Relaxed surfaces of MnAl (Pmma)

Miller indices refer to the conventional cell with roughly a = 8.8 Å, b = 2.8 Å, c = 4.5 Å. A slab's termination, or an adsorbate's site, needn't be the most stable one. Unless it was free, the lattice is the bulk crystal's, which may come from another functional.

A (100) slab (16 Al and 16 Mn atoms), relaxed in r2SCAN with the first 16 atoms held:
32
Lattice="2.7816 0 0 0 9.1281 0 0 0 29.6892" pbc="T T F"
Mn 0 1.679 11.543
Al 1.391 3.987 11.543
Mn 0 6.243 11.543
Al 1.391 8.552 11.543
Mn 0 0 13.744
Al 1.391 2.282 13.744
Mn 0 4.564 13.744
Al 1.391 6.846 13.744
Al 1.391 0.577 15.945
Mn 0 2.885 15.945
Al 1.391 5.141 15.945
Mn 0 7.449 15.945
Mn 0 0 18.147
Al 1.391 2.282 18.147
Mn 0 4.564 18.147
Al 1.391 6.846 18.147
Al 1.391 0.573 7.042
Al 1.391 5.137 7.042
Mn 0 2.857 7.132
Mn 0 7.421 7.132
Al 1.391 2.231 9.34
Mn 0 4.517 9.35
Al 1.391 6.795 9.34
Mn 0 9.081 9.35
Mn 0 1.701 20.33
Mn 0 6.265 20.33
Al 1.391 3.974 20.353
Al 1.391 8.538 20.353
Mn 0 0.026 22.582
Mn 0 4.59 22.582
Al 1.391 2.309 22.676
Al 1.391 6.873 22.676

A (001) slab (16 Al and 16 Mn atoms, net moment 1.8 μB), relaxed in r2SCAN with the first 16 atoms held:
32
Lattice="2.7816 0 0 0 8.8053 0 0 0 31.4335" pbc="T T F"
Mn 0 6.604 11.704
Al 1.391 0 12.307
Al 1.391 4.403 12.307
Mn 0 2.201 12.909
Al 1.391 6.604 14.012
Mn 0 0 14.589
Mn 0 4.403 14.589
Al 1.391 2.201 15.165
Mn 0 6.604 16.268
Al 1.391 0 16.871
Al 1.391 4.403 16.871
Mn 0 2.201 17.474
Al 1.391 6.604 18.576
Mn 0 0 19.153
Mn 0 4.403 19.153
Al 1.391 2.201 19.729
Mn 0 6.604 7.054
Al 1.391 0.045 7.68
Al 1.391 4.358 7.68
Mn 0 2.201 8.357
Al 1.391 6.604 9.43
Mn 0 0.017 10.042
Mn 0 4.386 10.042
Al 1.391 2.201 10.621
Mn 0 6.604 20.854
Al 1.391 4.43 21.434
Al 1.391 8.778 21.434
Mn 0 2.201 21.983
Al 1.391 6.604 23.228
Mn 0 0.039 23.761
Mn 0 4.364 23.761
Al 1.391 2.201 24.392

A (211) slab (40 Al and 40 Mn atoms), relaxed in r2SCAN:
80
Lattice="10.4154 0 0 2.9714 10.2685 0 0 0 23.1937" pbc="T T F"
Mn 7.056 5.034 7.05
Mn 8.542 10.169 7.05
Al 6.386 2.454 7.108
Al 7.871 7.589 7.108
Al 8.206 0.444 7.342
Mn 3.753 2.988 7.323
Al 9.692 5.579 7.342
Mn 5.239 8.122 7.323
Al 3.005 0.432 7.418
Mn 8.925 3.001 7.407
Al 4.49 5.567 7.418
Mn 10.41 8.135 7.407
Mn 0.406 0.947 7.602
Al 1.137 3.515 7.58
Mn 1.892 6.082 7.602
Al 2.623 8.649 7.58
Al 4.876 1.413 9.215
Mn 5.606 3.962 9.229
Al 6.362 6.548 9.215
Mn 7.092 9.097 9.229
Mn 2.255 1.919 9.479
Al 2.977 4.493 9.473
Al 8.219 4.499 9.499
Mn 3.74 7.053 9.479
Al 4.463 9.628 9.473
Al 9.705 9.633 9.499
Mn 7.488 1.923 9.569
Mn 8.974 7.057 9.569
Al 10.081 2.415 9.749
Al 11.567 7.549 9.749
Mn 10.814 4.981 9.77
Mn 12.3 10.115 9.77
Al 3.35 0.345 11.315
Mn 4.098 2.894 11.325
Al 4.835 5.479 11.315
Mn 5.584 8.028 11.325
Mn 0.751 0.826 11.597
Mn 5.958 0.826 11.597
Al 1.493 3.393 11.597
Al 6.701 3.393 11.597
Mn 2.236 5.96 11.597
Mn 7.444 5.96 11.597
Al 2.979 8.527 11.597
Al 8.187 8.527 11.597
Al 8.567 1.307 11.879
Mn 9.304 3.892 11.869
Al 10.053 6.441 11.879
Mn 10.79 9.026 11.869
Mn 2.588 1.805 13.424
Al 3.321 4.371 13.445
Mn 4.074 6.939 13.424
Al 4.807 9.506 13.445
Mn 5.914 4.863 13.625
Mn 7.4 9.997 13.625
Al 5.183 2.287 13.694
Al 10.425 2.293 13.72
Mn 11.148 4.867 13.714
Al 6.669 7.422 13.694
Al 11.911 7.427 13.72
Mn 12.634 10.002 13.714
Al 7.04 0.239 13.979
Mn 7.796 2.824 13.965
Al 8.526 5.373 13.979
Mn 9.282 7.958 13.965
Mn 1.095 0.705 15.591
Al 1.85 3.272 15.614
Mn 2.581 5.839 15.591
Al 3.336 8.406 15.614
Al 8.912 1.22 15.776
Mn 4.478 3.786 15.787
Al 10.398 6.354 15.776
Mn 5.963 8.92 15.787
Al 3.711 1.208 15.852
Mn 9.649 3.799 15.87
Al 5.196 6.342 15.852
Mn 11.135 8.933 15.87
Mn 6.346 1.752 16.144
Al 7.017 4.332 16.086
Mn 7.832 6.886 16.144
Al 8.502 9.466 16.086

A (011) slab (40 Al and 40 Mn atoms), relaxed in r2SCAN:
80
Lattice="8.8053 0 0 0 10.6898 0 0 0 25.5559" pbc="T T F"
Al 2.201 1.246 7.111
Al 2.201 6.591 7.111
Mn 2.201 3.915 7.157
Mn 2.201 9.26 7.157
Al 4.406 2.662 7.95
Al 8.802 2.662 7.95
Al 4.406 8.007 7.95
Al 8.802 8.007 7.95
Mn -0.001 5.339 7.996
Mn 4.403 5.339 7.996
Mn -0.001 10.684 7.996
Mn 4.403 10.684 7.996
Al 6.604 4.12 8.778
Al 6.604 9.465 8.778
Mn 6.604 1.432 8.873
Mn 6.604 6.777 8.873
Al 2.201 5.156 9.537
Al 2.201 10.5 9.537
Mn 2.201 2.459 9.561
Mn 2.201 7.804 9.561
Al 0.007 1.248 10.394
Al 4.396 1.248 10.394
Mn 0.002 3.911 10.399
Mn 4.4 3.911 10.399
Al 0.007 6.593 10.394
Al 4.396 6.593 10.394
Mn 0.002 9.255 10.399
Mn 4.4 9.255 10.399
Mn 6.604 0.002 11.264
Al 6.604 2.699 11.261
Mn 6.604 5.346 11.264
Al 6.604 8.044 11.261
Mn 2.201 1.003 11.916
Al 2.201 3.662 11.902
Mn 2.201 6.348 11.916
Al 2.201 9.007 11.902
Mn 0 2.45 12.778
Mn 4.403 2.45 12.778
Al 0 5.122 12.778
Al 4.403 5.122 12.778
Mn 0 7.795 12.778
Mn 4.403 7.795 12.778
Al 0 10.467 12.778
Al 4.403 10.467 12.778
Mn 6.604 3.896 13.64
Mn 6.604 9.241 13.64
Al 6.604 1.238 13.654
Al 6.604 6.582 13.654
Al 2.201 2.2 14.295
Mn 2.201 4.898 14.292
Al 2.201 7.545 14.295
Mn 2.201 10.243 14.292
Mn 4.405 0.989 15.157
Mn 8.803 0.989 15.157
Al 4.409 3.651 15.162
Al 8.799 3.651 15.162
Mn 4.405 6.334 15.157
Mn 8.803 6.334 15.157
Al 4.409 8.996 15.162
Al 8.799 8.996 15.162
Mn 6.604 2.441 15.995
Al 6.604 5.089 16.019
Mn 6.604 7.785 15.995
Al 6.604 10.434 16.019
Mn 2.201 3.467 16.683
Mn 2.201 8.812 16.683
Al 2.201 0.78 16.778
Al 2.201 6.125 16.778
Al 0.003 2.238 17.606
Al 4.399 2.238 17.606
Mn 0.001 4.905 17.56
Mn 4.402 4.905 17.56
Al 0.003 7.582 17.606
Al 4.399 7.582 17.606
Mn 0.001 10.25 17.56
Mn 4.402 10.25 17.56
Mn 6.604 0.985 18.399
Al 6.604 3.653 18.445
Mn 6.604 6.33 18.399
Al 6.604 8.998 18.445
